Relaxed structures from a DFT study of Mn on Ga's site at the As core of the 30° Shockley partial in GaAs (F-43m)

They can include metastable forms and reference structures, such as a clean host or a free molecule. Learned potentials proposed many of the starting structures, and made any amorphous part.

The defect in the dipole's cell (As288Ga287Mn, net moment 4 μB), relaxed in r2SCAN:
576
Lattice="21.4436 -19.6645 0.9696 20.3312 19.6645 -0.8532 0 0 16.0337" pbc="T T T"
As 12.494 9.417 -0.367
Ga 28.724 10.228 -0.284
As 17.192 6.131 -0.189
As 24.149 6.122 -0.154
Ga 19.511 6.939 -0.156
Ga 26.456 6.938 -0.206
As 19.487 9.394 -0.167
As 26.426 9.389 -0.209
Ga 14.829 10.219 -0.239
Ga 21.803 10.207 -0.16
As 14.856 12.68 -0.209
Ga 24.115 13.479 -0.151
Ga 17.248 3.676 -0.123
Ga 24.215 3.67 -0.099
As 21.805 12.662 -0.124
Ga 17.187 13.489 -0.136
As 24.14 15.933 -0.076
Ga 15.201 0.39 0.034
Ga 22.023 0.398 0.046
As 17.253 15.946 -0.048
Ga 19.584 16.778 -0.022
As 17.56 -3.685 0.218
Ga 26.861 -2.857 0.236
As 12.967 -0.438 0.161
Ga 12.989 -2.886 0.299
As 31.643 -3.583 0.393
Ga 10.732 -6.289 0.479
Ga 31.623 -6.066 0.492
As 10.761 -3.881 0.491
As 8.395 -7.003 0.6
Ga 6.104 -2.894 0.723
Ga 33.998 -2.807 0.858
As 6.134 -0.423 0.852
Ga 3.901 0.445 0.963
As 41.226 -0.422 1.099
Ga 38.936 0.412 1.162
As 4.22 2.886 1.201
As 34.163 -0.365 1.282
Ga 6.587 3.681 1.267
As 6.638 6.143 1.366
Ga 34.489 3.748 1.507
As 34.528 6.19 1.54
Ga 8.982 6.936 1.55
As 11.38 2.863 1.604
Ga 11.327 10.256 1.613
As 32.191 2.995 1.676
As 13.688 6.139 1.711
Ga 29.908 6.997 1.674
As 29.892 9.436 1.696
As 9.616 -0.595 1.801
Ga 13.701 3.675 1.771
Ga 27.678 3.679 1.85
As 27.621 6.135 1.79
Ga 16.014 6.947 1.799
As 16 9.406 1.78
As 22.959 9.388 1.84
Ga 18.325 10.214 1.834
Ga 25.269 10.201 1.804
As 25.262 12.652 1.835
As 18.424 2.853 1.905
As 25.381 2.856 1.909
Ga 20.736 3.667 1.917
As 20.675 6.121 1.858
Ga 22.988 6.934 1.85
As 18.34 12.671 1.871
Ga 20.66 13.488 1.891
As 23.219 -0.42 2.048
As 30.043 -0.407 1.954
Ga 25.519 0.403 2.008
As 20.711 15.945 1.975
Ga 23.028 16.775 1.957
As 16.264 -0.415 2.116
Ga 18.561 0.402 2.071
As 18.731 -16.788 2.21
Ga 21.043 -15.957 2.175
As 21.043 -3.685 2.193
Ga 16.402 -2.866 2.224
Ga 23.355 -2.871 2.192
Mn 11.818 0.477 2.159
As 21.109 -13.502 2.253
Ga 16.5 -12.669 2.315
Ga 23.43 -12.684 2.261
As 16.505 -10.22 2.34
As 23.452 -10.227 2.29
Ga 18.813 -9.405 2.294
Ga 25.777 -9.414 2.332
As 18.79 -6.953 2.279
As 25.769 -6.956 2.306
Ga 21.102 -6.138 2.26
As 14.109 -3.698 2.323
As 28.052 -3.677 2.284
Ga 30.373 -2.82 2.32
Ga 14.156 -6.149 2.36
Ga 28.093 -6.133 2.377
Ga 9.552 -2.977 2.416
Ga 32.169 0.655 2.379
As 30.447 -10.251 2.48
Ga 11.877 -9.437 2.471
As 11.863 -6.995 2.502
As 32.793 -6.931 2.532
Ga 7.234 -6.198 2.618
As 7.252 -3.757 2.674
Ga 7.51 0.381 2.737
Ga 35.134 -6.149 2.753
As 35.191 -3.69 2.841
Ga 37.546 -2.89 2.934
As 2.835 -0.424 2.975
Ga 0.552 0.421 3.037
As 37.79 -0.435 3.147
Ga 35.507 0.367 3.248
As 7.792 2.811 3.254
As 35.617 2.856 3.462
Ga 10.169 3.586 3.567
As 10.158 6.079 3.589
Ga 33.379 6.99 3.564
As 12.493 9.407 3.644
Ga 31.084 3.847 3.69
As 31.05 6.261 3.681
Ga 12.488 6.929 3.69
Ga 28.736 10.224 3.721
As 14.901 2.835 3.824
As 28.841 2.861 3.841
As 17.182 6.118 3.819
Ga 26.462 6.947 3.8
As 19.486 9.39 3.84
As 26.431 9.398 3.797
Ga 14.824 10.22 3.772
Ga 21.804 10.207 3.848
As 14.846 12.684 3.803
As 21.913 2.852 3.93
Ga 17.227 3.657 3.884
Ga 24.215 3.669 3.907
As 24.156 6.124 3.852
Ga 19.503 6.932 3.854
As 21.816 12.666 3.883
Ga 17.178 13.488 3.878
Ga 24.13 13.486 3.857
As 24.182 15.946 3.931
Ga 22.058 0.401 4.041
Ga 28.913 0.38 3.979
As 17.234 15.946 3.972
Ga 19.563 16.775 3.993
As 19.765 -0.419 4.063
As 26.628 -0.421 4.056
Ga 15.028 0.38 4.104
As 22.185 -16.782 4.173
Ga 17.579 -15.963 4.231
Ga 24.516 -15.953 4.182
As 17.577 -3.691 4.223
As 24.532 -3.691 4.22
Ga 19.877 -2.87 4.188
As 17.642 -13.505 4.302
As 24.587 -13.497 4.268
Ga 19.952 -12.683 4.265
Ga 26.921 -12.686 4.329
As 19.967 -10.227 4.295
As 26.952 -10.223 4.35
Ga 22.284 -9.411 4.291
As 15.328 -6.965 4.348
As 22.267 -6.956 4.273
Ga 17.631 -6.142 4.286
Ga 24.587 -6.145 4.295
Ga 26.849 -2.866 4.253
As 12.732 -0.494 4.256
As 13.05 -10.239 4.442
Ga 15.351 -9.412 4.356
As 29.298 -6.929 4.407
As 31.66 -3.581 4.398
Ga 12.961 -2.903 4.352
Ga 29.285 -9.403 4.457
Ga 10.671 -6.136 4.494
Ga 31.629 -6.065 4.499
As 10.641 -3.662 4.504
As 8.384 -6.994 4.607
Ga 6.172 -2.902 4.724
As 6.415 -0.439 4.816
Ga 34.039 -2.845 4.852
Ga 4.095 0.416 4.939
Ga 32.255 0.65 4.863
As 41.153 -0.424 5.129
Ga 38.866 0.415 5.204
As 4.25 2.873 5.2
Ga 6.603 3.672 5.25
As 34.379 -0.431 5.277
As 6.648 6.136 5.362
Ga 34.51 3.753 5.485
As 34.536 6.193 5.548
As 32.228 2.975 5.64
Ga 8.986 6.934 5.553
Ga 11.327 10.256 5.621
As 11.382 2.761 5.691
As 13.672 6.106 5.725
Ga 29.902 7.004 5.712
As 29.889 9.441 5.717
Ga 13.71 3.637 5.798
Ga 27.669 3.683 5.828
As 27.616 6.138 5.798
Ga 16.002 6.93 5.807
As 15.994 9.392 5.785
As 22.958 9.386 5.848
Ga 18.321 10.205 5.841
Ga 25.268 10.197 5.813
As 25.258 12.647 5.849
As 30.243 -0.351 5.948
As 18.429 2.853 5.907
As 25.373 2.855 5.918
Ga 20.74 3.667 5.922
As 20.677 6.121 5.864
Ga 22.989 6.933 5.855
As 18.341 12.663 5.875
Ga 20.662 13.485 5.894
Ga 18.597 0.403 6.046
Ga 25.482 0.402 6.046
As 20.718 15.943 5.973
Ga 23.035 16.781 5.951
As 16.312 -0.426 6.068
As 23.193 -0.423 6.074
As 18.717 -16.786 6.223
Ga 21.033 -15.955 6.187
As 21.041 -3.687 6.207
Ga 16.415 -2.877 6.222
Ga 23.351 -2.873 6.205
As 21.104 -13.5 6.263
Ga 16.506 -12.666 6.321
Ga 23.424 -12.677 6.27
As 23.452 -10.22 6.298
Ga 18.814 -9.405 6.306
Ga 25.779 -9.406 6.342
As 18.789 -6.953 6.293
As 25.777 -6.947 6.314
Ga 21.1 -6.14 6.272
As 14.134 -3.739 6.321
As 28.076 -3.657 6.288
Ga 30.401 -2.784 6.318
Ga 11.661 0.356 6.295
As 16.506 -10.218 6.353
Ga 11.876 -9.444 6.447
As 11.866 -7.005 6.443
Ga 14.169 -6.18 6.366
Ga 28.105 -6.119 6.383
As 30.449 -10.254 6.487
As 32.789 -6.931 6.543
Ga 7.229 -6.212 6.636
Ga 9.531 -3.009 6.628
As 7.229 -3.773 6.719
Ga 35.129 -6.148 6.774
As 35.175 -3.687 6.877
As 2.871 -0.417 6.914
Ga 7.361 0.429 6.944
Ga 37.525 -2.878 6.956
Ga 0.583 0.421 6.993
As 37.706 -0.418 7.203
As 9.53 -0.616 7.266
Ga 35.41 0.444 7.338
As 7.76 2.851 7.282
As 35.6 2.902 7.483
Ga 10.155 3.594 7.609
As 10.154 6.078 7.595
Ga 33.372 6.994 7.571
Ga 31.085 3.729 7.676
As 31.07 6.18 7.68
Ga 12.486 6.929 7.699
As 12.492 9.406 7.651
Ga 28.723 10.225 7.733
As 14.943 2.847 7.841
As 28.813 2.885 7.839
As 17.191 6.129 7.827
Ga 26.455 6.936 7.811
As 19.486 9.393 7.849
As 26.426 9.388 7.807
Ga 14.827 10.213 7.779
As 14.854 12.676 7.808
Ga 29 0.441 7.912
As 21.909 2.85 7.941
Ga 17.254 3.676 7.892
Ga 24.214 3.669 7.917
As 24.149 6.122 7.863
Ga 19.511 6.938 7.862
Ga 21.803 10.206 7.857
As 21.805 12.662 7.892
Ga 17.186 13.487 7.881
Ga 24.116 13.478 7.866
As 24.14 15.932 7.941
As 26.701 -0.408 8.031
As 17.252 15.944 7.969
Ga 19.583 16.777 7.995
As 19.73 -0.417 8.086
Ga 15.219 0.407 8.074
Ga 22.028 0.398 8.063
As 22.193 -16.783 8.172
Ga 17.579 -15.958 8.247
Ga 24.524 -15.956 8.179
As 17.567 -3.689 8.238
As 24.543 -3.684 8.226
Ga 19.87 -2.869 8.2
As 12.978 -0.462 8.2
As 17.64 -13.501 8.313
As 24.589 -13.5 8.267
Ga 19.951 -12.682 8.276
Ga 26.924 -12.696 8.33
As 19.971 -10.226 8.304
Ga 22.287 -9.409 8.3
As 22.274 -6.954 8.281
Ga 17.623 -6.142 8.298
Ga 24.594 -6.139 8.302
Ga 12.994 -2.922 8.325
Ga 26.861 -2.856 8.252
As 26.952 -10.23 8.355
Ga 15.342 -9.419 8.371
As 15.32 -6.972 8.369
As 29.294 -6.933 8.416
As 31.642 -3.584 8.41
As 13.03 -10.222 8.452
Ga 29.284 -9.408 8.464
Ga 10.733 -6.304 8.494
Ga 31.623 -6.067 8.509
As 10.76 -3.896 8.502
As 8.394 -7.007 8.616
Ga 6.105 -2.9 8.738
Ga 33.998 -2.808 8.875
As 6.145 -0.426 8.875
Ga 3.907 0.442 8.982
As 41.224 -0.423 9.116
Ga 38.935 0.412 9.178
As 4.222 2.885 9.218
As 34.162 -0.366 9.299
Ga 6.586 3.685 9.279
As 6.637 6.144 9.382
Ga 34.489 3.748 9.524
As 34.527 6.189 9.557
Ga 8.984 6.927 9.565
Ga 11.327 10.253 9.629
As 11.424 2.806 9.69
As 32.19 2.994 9.693
As 13.686 6.128 9.731
Ga 29.908 6.997 9.691
As 29.892 9.436 9.714
As 9.585 -0.624 9.791
Ga 13.74 3.668 9.806
As 27.621 6.135 9.807
Ga 16.013 6.942 9.817
As 15.999 9.401 9.797
Ga 25.27 10.202 9.821
As 18.43 2.855 9.923
As 25.381 2.856 9.925
Ga 20.742 3.669 9.934
Ga 27.678 3.679 9.866
As 20.677 6.122 9.875
Ga 22.989 6.936 9.867
As 22.96 9.389 9.857
Ga 18.323 10.212 9.851
As 18.339 12.669 9.888
As 25.264 12.654 9.852
Ga 20.659 13.487 9.907
As 30.043 -0.407 9.97
Ga 25.523 0.403 10.025
As 20.711 15.944 9.992
Ga 23.028 16.775 9.974
As 16.283 -0.417 10.136
As 23.225 -0.42 10.064
Ga 11.768 0.395 10.116
Ga 18.578 0.406 10.089
As 18.73 -16.788 10.227
Ga 21.043 -15.957 10.191
As 21.048 -3.687 10.211
Ga 16.411 -2.87 10.242
Ga 23.359 -2.871 10.21
As 21.108 -13.502 10.269
Ga 16.5 -12.673 10.334
Ga 23.428 -12.684 10.277
As 23.451 -10.227 10.306
Ga 18.814 -9.407 10.312
Ga 25.775 -9.413 10.347
As 18.794 -6.956 10.297
As 25.768 -6.956 10.322
Ga 21.105 -6.139 10.277
As 14.12 -3.708 10.344
As 28.052 -3.675 10.299
Ga 30.372 -2.82 10.336
As 16.507 -10.225 10.361
Ga 14.159 -6.16 10.381
Ga 28.092 -6.13 10.391
Ga 9.561 -3.011 10.435
Ga 32.169 0.654 10.396
As 30.448 -10.258 10.495
Ga 11.878 -9.44 10.489
As 11.863 -6.998 10.521
As 32.792 -6.933 10.549
Ga 7.236 -6.199 10.635
As 7.253 -3.756 10.69
Ga 35.134 -6.15 10.77
Ga 7.496 0.414 10.765
As 35.19 -3.691 10.858
Ga 37.545 -2.89 10.951
As 2.835 -0.424 10.991
Ga 0.552 0.421 11.052
As 37.789 -0.436 11.164
Ga 35.506 0.367 11.265
As 7.796 2.829 11.274
As 35.617 2.856 11.479
Ga 10.174 3.585 11.621
As 10.161 6.074 11.602
Ga 33.379 6.99 11.582
Ga 31.083 3.847 11.707
As 31.05 6.262 11.699
Ga 12.49 6.93 11.71
As 12.493 9.407 11.66
Ga 28.737 10.227 11.738
As 17.187 6.124 11.838
Ga 26.464 6.949 11.816
As 26.433 9.4 11.814
Ga 14.825 10.219 11.789
As 14.846 12.684 11.819
As 14.924 2.852 11.857
As 21.917 2.854 11.948
As 28.841 2.862 11.858
Ga 17.249 3.668 11.907
Ga 24.218 3.671 11.924
As 24.158 6.125 11.869
Ga 19.508 6.937 11.871
As 19.488 9.394 11.857
Ga 21.806 10.21 11.865
As 21.817 12.668 11.899
Ga 17.178 13.488 11.895
Ga 24.132 13.488 11.874
As 24.184 15.948 11.947
Ga 28.913 0.381 11.996
As 17.234 15.945 11.989
Ga 19.563 16.775 12.009
As 19.777 -0.419 12.079
As 26.628 -0.421 12.074
Ga 15.054 0.406 12.107
Ga 22.067 0.402 12.057
As 22.185 -16.782 12.189
Ga 17.578 -15.964 12.248
Ga 24.515 -15.952 12.198
As 17.582 -3.693 12.24
As 24.533 -3.691 12.238
Ga 19.882 -2.871 12.205
As 12.729 -0.428 12.232
As 17.642 -13.506 12.321
As 24.584 -13.497 12.283
Ga 19.952 -12.684 12.283
Ga 26.917 -12.683 12.344
As 19.968 -10.228 12.313
Ga 22.285 -9.411 12.308
As 22.269 -6.956 12.291
Ga 17.634 -6.144 12.302
Ga 24.588 -6.145 12.312
Ga 12.942 -2.878 12.334
Ga 26.849 -2.865 12.27
As 26.951 -10.22 12.364
Ga 15.352 -9.414 12.375
As 15.331 -6.967 12.368
As 29.297 -6.926 12.42
As 31.659 -3.58 12.414
As 13.051 -10.239 12.461
Ga 29.283 -9.398 12.467
Ga 10.674 -6.135 12.512
Ga 31.629 -6.064 12.513
As 10.638 -3.658 12.53
As 8.386 -6.991 12.624
Ga 6.174 -2.899 12.743
As 6.417 -0.435 12.837
Ga 34.039 -2.844 12.868
Ga 32.254 0.65 12.88
Ga 4.094 0.418 12.954
As 41.152 -0.424 13.144
Ga 38.865 0.415 13.22
As 4.248 2.876 13.216
As 34.379 -0.431 13.295
Ga 6.597 3.68 13.276
As 6.646 6.144 13.376
Ga 34.51 3.753 13.502
As 34.536 6.193 13.565
Ga 8.981 6.954 13.555
Ga 11.327 10.262 13.635
As 11.377 2.787 13.726
As 32.228 2.975 13.657
As 13.674 6.113 13.744
Ga 29.903 7.007 13.729
As 29.89 9.443 13.734
Ga 13.715 3.645 13.828
Ga 27.669 3.684 13.845
As 27.617 6.14 13.815
Ga 16.004 6.934 13.826
As 15.996 9.395 13.802
Ga 25.269 10.199 13.83
As 18.437 2.857 13.93
As 25.374 2.856 13.935
Ga 20.746 3.67 13.941
As 20.68 6.123 13.881
Ga 22.992 6.935 13.872
As 22.96 9.388 13.865
Ga 18.322 10.207 13.858
As 25.258 12.648 13.866
As 18.342 12.665 13.892
Ga 20.663 13.486 13.911
As 30.243 -0.35 13.965
As 20.718 15.943 13.989
Ga 23.035 16.782 13.967
As 16.319 -0.423 14.068
As 23.194 -0.422 14.093
Ga 18.602 0.406 14.053
Ga 25.482 0.402 14.065
As 18.717 -16.787 14.239
Ga 21.033 -15.955 14.203
As 21.042 -3.687 14.226
Ga 16.41 -2.874 14.231
Ga 23.352 -2.873 14.222
As 21.104 -13.5 14.28
Ga 16.506 -12.666 14.339
Ga 23.425 -12.676 14.288
As 23.453 -10.22 14.316
Ga 18.815 -9.405 14.323
As 18.79 -6.953 14.311
As 25.777 -6.947 14.331
Ga 21.101 -6.14 14.289
As 14.119 -3.71 14.317
As 28.076 -3.657 14.305
Ga 30.401 -2.784 14.335
Ga 11.636 0.383 14.319
As 16.507 -10.217 14.372
Ga 25.78 -9.406 14.359
Ga 14.164 -6.159 14.372
Ga 28.105 -6.119 14.399
As 30.447 -10.24 14.494
Ga 11.877 -9.439 14.465
As 11.866 -6.998 14.463
As 32.79 -6.927 14.559
Ga 7.23 -6.209 14.654
As 7.228 -3.771 14.737
Ga 9.525 -2.993 14.657
Ga 35.13 -6.146 14.789
As 35.176 -3.686 14.894
As 2.868 -0.415 14.928
Ga 37.526 -2.878 14.972
Ga 0.581 0.422 15.007
Ga 7.364 0.437 14.966
As 37.707 -0.417 15.22
As 9.52 -0.608 15.297
As 7.759 2.865 15.297
Ga 35.411 0.443 15.354
As 35.6 2.902 15.5
Ga 10.142 3.661 15.624
As 10.143 6.127 15.593
Ga 33.372 6.995 15.588
Ga 31.085 3.729 15.693
As 31.07 6.182 15.696
Ga 12.486 6.943 15.715
Ga 29 0.441 15.93
As 14.941 2.843 15.861
As 28.813 2.886 15.856
As 26.7 -0.409 16.05
As 21.91 2.851 15.96
As 19.722 -0.416 16.101
As 22.193 -16.783 16.188
Ga 24.523 -15.955 16.197
As 24.542 -3.684 16.244
Ga 19.863 -2.867 16.214
Ga 17.579 -15.958 16.264
As 17.641 -13.501 16.331
As 24.59 -13.499 16.284
Ga 19.952 -12.682 16.294
Ga 26.926 -12.695 16.348
As 19.972 -10.226 16.322
Ga 22.288 -9.408 16.318
As 22.274 -6.953 16.299
Ga 17.62 -6.137 16.312
Ga 24.594 -6.139 16.319
As 26.953 -10.229 16.373
Ga 15.339 -9.41 16.384
As 15.313 -6.958 16.378
As 29.294 -6.932 16.433
As 13.03 -10.219 16.469
Ga 29.284 -9.406 16.479
